Relaxed crystal structures

LaPdSb (P63/mmc), no spin, relaxed in PBE:
{"group": "P6_3/mmc", "cell": {"a": 4.65, "c": 8.238}, "sites": [["La", "2a", 0, 0, 0], ["Pd", "2c", "1/3", "2/3", 0.25], ["Sb", "2d", "1/3", "2/3", 0.75]]}
